Relaxed structures from a DFT study of an O vacancy near the interface of amorphous HfO2 on amorphous In3GaZn2O8

They can include metastable forms and reference structures, such as a clean host or a free molecule. Learned potentials proposed many of the starting structures, and made any amorphous part.

A periodic cell (Ga20Hf80In60O319Zn40, charge +1, net moment 1 μB), relaxed in HSE06:
519
Lattice="11 11 0 -11 11 0 0 0 26.6804" pbc="T T T"
O 4.334 5.783 0.323
In 1.717 9.244 0.267
O 4.348 16.784 0.326
In 1.718 20.244 0.271
O -5.961 11.035 0.536
O 5.052 11.023 0.525
O -7.518 8.291 0.715
O 3.479 8.29 0.714
Ga 0.828 4.079 0.758
Ga 0.831 15.076 0.754
O -0.496 5.395 0.914
O -0.495 16.392 0.917
In -1.367 1.827 0.959
In -1.357 12.822 0.958
O 0.41 7.784 1.112
Zn -5.94 12.893 1.114
Zn 5.072 12.882 1.108
O 0.41 18.783 1.115
O -3.969 5.312 1.429
Zn -4.098 7.401 1.423
Zn 6.901 7.396 1.423
O -3.968 16.311 1.427
O -3.571 9.677 1.463
O 7.428 9.677 1.473
O -2.144 7.361 1.558
O -2.144 18.359 1.562
In -1.39 9.401 1.793
In -1.392 20.402 1.794
O 0.598 2.592 1.914
O 0.695 10.216 1.897
In -9.105 11.945 1.945
In 1.903 11.944 1.93
O 0.6 13.588 1.91
O 0.696 21.213 1.901
O 1.937 5.07 1.969
In -6.155 9.527 1.965
In 4.848 9.523 1.962
O 1.941 16.068 1.963
In 3.658 6.53 2.105
In 3.661 17.53 2.105
Zn -3.788 11.416 2.303
Zn 7.214 11.411 2.324
In -2.104 5.28 2.353
Ga 0.733 6.466 2.403
O -7.445 13.157 2.44
O 3.562 13.156 2.434
Zn -5.061 15.139 2.448
Zn 5.938 15.135 2.444
In -2.104 16.276 2.355
Ga 0.733 17.461 2.403
O -1.769 11.414 2.483
O 9.233 11.416 2.484
O -4.553 13.291 2.512
O 6.448 13.288 2.514
O -1.828 3.218 2.773
O -5.622 7.634 2.756
O 5.376 7.631 2.756
O -1.825 14.215 2.775
O -7.895 10.412 2.929
O 3.107 10.413 2.922
Zn 3.021 3.825 3.275
O 2.117 7.37 3.263
Zn 3.023 14.822 3.272
O 2.118 18.364 3.262
O 4.603 5.045 3.443
O 4.604 16.044 3.442
O -5.238 10.712 3.551
O 5.758 10.708 3.557
O -0.511 5.988 3.655
In 1.521 9.259 3.697
O -0.511 16.985 3.656
In 1.52 20.253 3.699
O -0.755 9.106 3.885
Zn -6.798 11.849 3.852
Zn 4.2 11.849 3.851
O -0.756 20.105 3.886
In -0.001 3.357 4.005
Zn -3.235 13.448 3.973
Zn 7.767 13.452 3.974
In -0.001 14.355 4.007
O -3.108 5.639 4.242
O -3.11 16.637 4.242
O 0.65 1.286 4.311
O 0.647 12.288 4.315
In -1.074 11.125 4.526
In 9.928 11.124 4.526
In -5.246 6.59 4.662
In 5.752 6.591 4.663
In -1.781 7.399 4.672
In -1.781 18.397 4.672
O 1.843 3.998 4.759
O 1.845 14.998 4.756
O -3.738 8.109 4.87
O 7.261 8.107 4.871
O -3.006 11.687 4.946
O 7.994 11.685 4.942
In -4.387 9.946 5.327
In 6.614 9.943 5.333
O -7.548 12.319 5.51
O 3.45 12.318 5.509
O -1.203 3.685 5.642
O -1.204 14.687 5.643
O 3.813 6.914 5.675
O -9.176 9.295 5.747
O 1.826 9.3 5.746
O -3.942 14.106 5.684
O 7.061 14.106 5.684
O 3.815 17.911 5.676
Ga -2.914 4.665 5.855
Ga -2.917 15.664 5.855
In 2.589 5.266 6.219
In 2.589 16.263 6.219
O -6.281 9.713 6.326
O 4.721 9.713 6.33
In -9.489 12.117 6.256
In 1.51 12.116 6.259
O -4.69 5.524 6.351
O -4.692 16.526 6.352
Ga -7.669 8.471 6.518
Ga 3.332 8.473 6.519
O -0.37 11.022 6.533
O 10.631 11.024 6.532
O -1.115 7.917 6.554
O -1.12 18.917 6.555
Ga -6.76 11.41 6.918
Ga 4.239 11.41 6.916
In 7.611 12.434 6.949
Zn -5.503 14.606 6.875
Zn 5.5 14.604 6.874
Zn 0.296 9.165 6.979
In -3.394 12.436 6.953
Zn 0.294 20.163 6.979
O -3.583 10.372 7.207
O 7.424 10.371 7.21
O -5.452 12.582 7.402
O 5.552 12.577 7.399
O 3.823 4.268 7.495
O -2.195 5.306 7.459
O 1.009 5.507 7.484
O 3.824 15.261 7.493
O -2.199 16.306 7.458
O 1.009 16.505 7.485
In -0.434 3.967 7.664
In -0.437 14.966 7.665
O 0.835 2.243 7.922
Ga -1.857 7.038 7.945
O -8.282 11.286 7.915
O 2.721 11.284 7.92
O 0.835 13.242 7.924
Ga -1.864 18.037 7.944
O -1.935 2.309 8.071
O -1.937 13.31 8.072
Zn -4.641 6.057 8.168
Zn -4.647 17.062 8.17
O 2.808 8.109 8.253
O 2.807 19.107 8.252
In -0.714 11.576 8.567
In 10.29 11.576 8.569
O -3.469 7.555 8.741
O 7.527 7.558 8.746
O -4.679 15.093 8.812
O 6.326 15.086 8.807
O 0.463 9.761 8.868
O 0.461 20.759 8.868
Zn 1.466 6.716 8.974
Zn 1.46 17.715 8.975
In -3.981 9.663 9.087
In 7.028 9.666 9.094
O -0.593 7.022 9.293
O -0.604 18.017 9.292
Zn -5.592 12.33 9.417
Zn 5.415 12.325 9.41
Zn -8.875 12.928 9.356
Zn 2.125 12.927 9.361
In 4.295 4.47 9.54
In -8.399 9.786 9.523
In 2.598 9.783 9.53
In 4.297 15.464 9.537
O -5.996 10.396 9.575
O 5.016 10.387 9.584
In -2.986 3.362 9.743
O -1.978 10.044 9.736
O 9.026 10.044 9.747
O -3.725 12.264 9.73
O 7.28 12.259 9.735
In -2.992 14.363 9.747
O -0.971 4.236 9.791
O -5.741 6.42 9.822
O 5.254 6.431 9.827
O -0.979 15.235 9.791
O -7.028 13.463 9.896
O 3.98 13.455 9.893
O 2.651 16.65 10.248
O 2.649 5.65 10.253
Ga -0.51 8.802 10.259
Ga -0.511 19.795 10.26
O -0.587 1.198 10.519
O -0.587 12.196 10.519
O 1.336 8.04 10.715
O -8.693 11.445 10.741
O 2.314 11.441 10.748
O 1.314 19.026 10.712
Ga -1.207 5.905 10.777
Ga -1.215 16.902 10.781
In -4.007 7.057 10.977
In 6.99 7.058 10.981
In 3.754 7.189 11.117
In 3.763 18.185 11.111
O 1.637 2.959 11.195
O -3.001 5.274 11.153
O -4.37 9.072 11.158
O 6.657 9.084 11.189
In -2.492 11.586 11.247
O 1.639 13.956 11.186
O -3.007 16.271 11.168
O -1.845 7.663 11.325
In 8.512 11.589 11.254
O -1.849 18.66 11.33
O -7.443 9.144 11.539
Ga -5.854 10.13 11.533
Ga 5.161 10.134 11.537
In -0.399 3.028 11.575
O 3.576 9.148 11.565
In -0.4 14.028 11.571
O -2.49 2.715 11.768
Zn -10.253 11.378 11.84
Zn 0.746 11.385 11.839
O -2.493 13.709 11.769
In -7.459 12.916 11.93
In 3.563 12.915 11.928
O 4.025 4.06 12.126
In 2.021 4.779 12.112
O -0.209 9.687 12.078
O 4.031 15.062 12.114
In 2.021 15.778 12.102
O -0.212 20.683 12.087
O -0.131 5.242 12.169
O -5.598 11.881 12.227
O 5.425 11.875 12.242
O -0.137 16.229 12.168
O 5.381 6.749 12.541
O -5.613 6.754 12.536
In 1.313 8.333 12.788
In 1.31 19.318 12.781
Zn -2.963 4.229 12.888
Zn -2.966 15.211 12.903
O -2.95 10.707 13.024
In -1.896 8.805 13.074
O 8.097 10.756 13.073
In -1.886 19.797 13.085
O -0.187 1.501 13.153
O 2.558 6.588 13.195
O -0.176 12.518 13.155
O 2.578 17.588 13.182
Ga 4.962 5.096 13.274
Ga 4.964 16.103 13.261
O -8.415 12.009 13.572
O 2.623 12.016 13.574
O -5.811 9.859 13.675
O 5.215 9.866 13.7
O -4.617 15.102 13.807
O 6.387 15.109 13.79
O -0.315 7.514 13.87
O 1.226 14.936 13.949
O -0.311 18.49 13.861
O 1.208 3.935 13.964
Zn 5.858 8.044 13.963
Zn -5.149 8.052 13.974
O -3.286 7.764 14.101
O 7.72 7.766 14.111
Hf -4.649 11.416 14.206
Hf 6.373 11.4 14.236
Zn -7.638 10.376 14.327
Zn 3.372 10.375 14.335
O -1.822 4.662 14.399
Hf -0.025 5.607 14.366
O -1.823 15.618 14.424
Hf -0.036 16.581 14.368
O -8.782 8.78 14.647
Hf 1.154 2.037 14.688
O 2.229 8.779 14.658
Zn 9.744 11.718 14.661
Zn -1.219 11.75 14.693
Hf 1.187 13.039 14.677
O 4.312 5.311 15.012
O 4.319 16.306 15.006
O -5.795 12.928 15.097
O 5.216 12.935 15.093
Hf 3.122 6.999 15.344
Hf 3.111 17.998 15.331
O 0.484 10.968 15.393
O -2.931 11.472 15.386
O -10.567 10.958 15.456
O 8.113 11.281 15.501
O -0.631 2.449 15.612
Zn -2.707 6.732 15.556
Zn -2.715 17.716 15.563
O -6.127 7.973 15.673
O 4.889 7.986 15.67
O -0.559 13.461 15.66
O 1.476 5.926 15.831
Hf -5.189 14.9 15.775
Hf 5.805 14.908 15.754
O 1.474 16.905 15.823
O -5.137 10.766 16.187
O 5.832 10.79 16.197
O -8.567 13.367 16.234
O 2.46 13.394 16.232
O -0.994 5.959 16.271
O -7.886 10.724 16.292
O 3.108 10.728 16.298
O 7.483 13.784 16.349
O -0.997 16.971 16.257
Hf -1.759 3.901 16.391
O -4 5.415 16.383
O -3.524 13.822 16.396
Hf -1.751 14.876 16.436
O -4.063 16.463 16.39
Hf -9.621 9.746 16.683
Hf 1.359 9.752 16.671
Hf -6.659 12.214 16.845
Hf 4.31 12.239 16.836
O -3.364 7.927 17.065
O 7.643 7.948 17.067
Hf -5.192 8.927 17.196
Hf 5.819 8.936 17.168
O 2.434 18.83 17.245
O 2.494 7.839 17.27
Hf -3.222 11.925 17.314
Hf 7.705 11.962 17.322
O -6.349 14.383 17.34
O 4.674 14.411 17.342
O -0.202 8.303 17.383
O -0.256 19.347 17.389
O 0.114 4.057 17.581
O 0.124 15.133 17.602
Hf 0.637 17.44 17.64
Hf 0.653 6.438 17.655
O -1.539 10.695 17.669
Hf 2.003 3.3 17.917
Hf 1.996 14.334 17.91
O -1.722 1.843 18.23
O -2.386 4.544 18.223
O -1.761 13.092 18.244
O -2.368 15.676 18.217
Hf -3.907 6.005 18.347
Hf -1.966 8.816 18.341
O -5.062 12.268 18.328
O 5.906 12.287 18.321
Hf -3.928 17.02 18.348
O -5.684 7.379 18.429
O 5.33 7.409 18.426
Hf -1.984 19.772 18.382
O -6.503 9.883 18.526
O 4.555 9.895 18.523
O -3.784 10.019 18.522
O 7.347 10.108 18.47
O -9.752 10.679 18.489
O 1.28 10.692 18.47
O 2.17 5.172 18.702
O -7.644 12.877 18.679
O 3.35 12.914 18.684
O 2.171 16.201 18.704
O 0.883 13.153 19.124
O 0.894 2.136 19.165
Hf -0.523 11.58 19.228
Hf -0.512 0.521 19.318
O -5.036 15.813 19.314
O 5.983 15.821 19.345
Hf -0.928 3.649 19.432
Hf -7.352 8.148 19.424
Hf 3.63 8.157 19.384
Hf -5.765 13.994 19.449
Hf -0.956 14.692 19.435
O -0.312 5.85 19.487
O -2.631 7.162 19.478
Hf 5.226 14.016 19.453
O -0.313 16.911 19.508
O -2.645 18.218 19.504
O 1.503 7.717 19.733
O 1.526 18.74 19.767
O -0.989 9.495 19.995
Hf -5.107 10.698 20.027
Hf 5.901 10.725 20.029
O -0.978 20.512 19.99
Hf -8.502 11.698 20.113
Hf 2.487 11.691 20.089
O 6.82 13.434 20.497
O -4.177 13.453 20.512
Hf 1.536 5.786 20.63
O 3.636 6.574 20.644
Hf 1.537 16.793 20.637
O -1.167 1.945 20.72
O -2.272 4.483 20.723
O 2.718 9.721 20.716
O -6.486 12.041 20.729
O 4.514 12.031 20.723
O -1.173 12.958 20.705
O -2.296 15.519 20.723
O 3.638 17.548 20.66
O -8.278 9.734 20.757
O -5.935 9.024 20.908
O 5.081 9.056 20.904
O 0.476 4.006 21.041
O -10.357 11.189 21.048
O 0.634 11.196 20.998
O 0.476 15.015 21.032
Hf -1.687 6.326 21.136
O -6.702 14.694 21.15
Hf 0.708 9.08 21.18
O 4.298 14.691 21.16
Hf -1.681 17.342 21.164
Hf 0.729 20.075 21.217
O -3.685 10.63 21.381
O 7.347 10.626 21.355
O -8.698 12.941 21.734
O 2.298 12.936 21.715
O 0.116 6.984 21.862
O 0.121 17.994 21.889
Hf -3.508 14.491 22
Hf 7.489 14.484 21.989
Hf 0.322 2.167 22.104
O -2.943 7.602 22.084
Hf 0.313 13.159 22.083
O -2.944 18.613 22.099
Hf 4.399 5.501 22.227
Hf 4.398 16.496 22.247
O -4.583 5.205 22.389
O -4.583 16.212 22.392
O 2.266 5.644 22.525
O 2.261 16.643 22.538
Hf 3.91 9.146 22.594
Hf -7.089 9.154 22.614
Hf -2.776 9.517 22.653
Hf 8.214 9.528 22.671
Hf -6.838 13.161 22.666
Hf 4.151 13.152 22.662
O 1.971 8.568 22.804
O -0.76 9.401 22.79
O 1.975 19.569 22.833
O -0.771 20.405 22.799
O -2.132 5.36 23.066
O 4.206 11.042 23.118
O -6.788 11.051 23.128
O -2.128 16.366 23.073
O 6.196 13.355 23.247
O -2.101 2.624 23.276
O -6.201 7.38 23.272
O 4.803 7.378 23.26
O -4.799 13.362 23.258
O -2.095 13.622 23.275
O 4.047 4.06 23.636
O 4.041 15.049 23.646
O 0.6 0.691 23.733
O 0.598 11.69 23.714
O 0.43 3.263 23.828
Hf -3.72 6.583 23.796
Hf 1.359 6.875 23.819
O 0.429 14.26 23.817
Hf -3.729 17.589 23.805
Hf 1.359 17.868 23.836
O -2.374 10.91 24.236
O 8.623 10.919 24.243
O -3.699 8.641 24.254
O 7.285 8.647 24.264
Hf -1.284 4.226 24.559
O -7.782 12.841 24.572
O 3.211 12.827 24.562
Hf -1.279 15.221 24.558
Hf -0.477 10.253 24.683
Hf -3.451 12.699 24.67
Hf 7.54 12.705 24.672
Hf -0.484 21.257 24.697
O -7.237 9.214 24.848
O 3.757 9.207 24.839
O -0.055 5.921 24.902
O -4.854 11.197 24.946
O 6.141 11.198 24.937
O -0.055 16.915 24.914
O -5.232 5.812 24.998
O 5.767 5.816 25.005
O 2.819 6.316 25.034
O 2.822 17.312 25.047
O 0.604 8.515 25.233
O 0.596 19.515 25.242
Hf 1.172 1.907 25.275
Hf -6.864 11.131 25.276
Hf 4.132 11.12 25.266
Hf 1.172 12.909 25.258
O -2.968 3.513 25.477
O -2.565 6.234 25.471
O -2.966 14.512 25.473
O -2.57 17.243 25.474
Hf 3.847 4.345 25.605
Hf -6.495 7.402 25.592
Hf 4.498 7.402 25.593
Hf 3.852 15.344 25.613
Hf -3.687 9.896 26.07
Hf 7.299 9.905 26.082
O -0.151 0.575 26.2
O -0.41 3.126 26.211
O -1.688 9.154 26.209
O -0.143 11.575 26.186
O -0.406 14.125 26.207
O -1.698 20.157 26.215
O 2.159 3.524 26.282
Zn -4.239 4.692 26.308
O 2.162 14.518 26.278
Zn -4.242 15.684 26.308
Hf -0.964 7.116 26.36
O -5.737 14.2 26.411
O 5.267 14.194 26.409
Hf -0.969 18.117 26.367
O -4.939 8.309 26.546
O -8.622 11.301 26.508
O 2.385 11.296 26.506
O 6.051 8.311 26.557
O -3.03 11.966 26.618
O 7.959 11.969 26.62
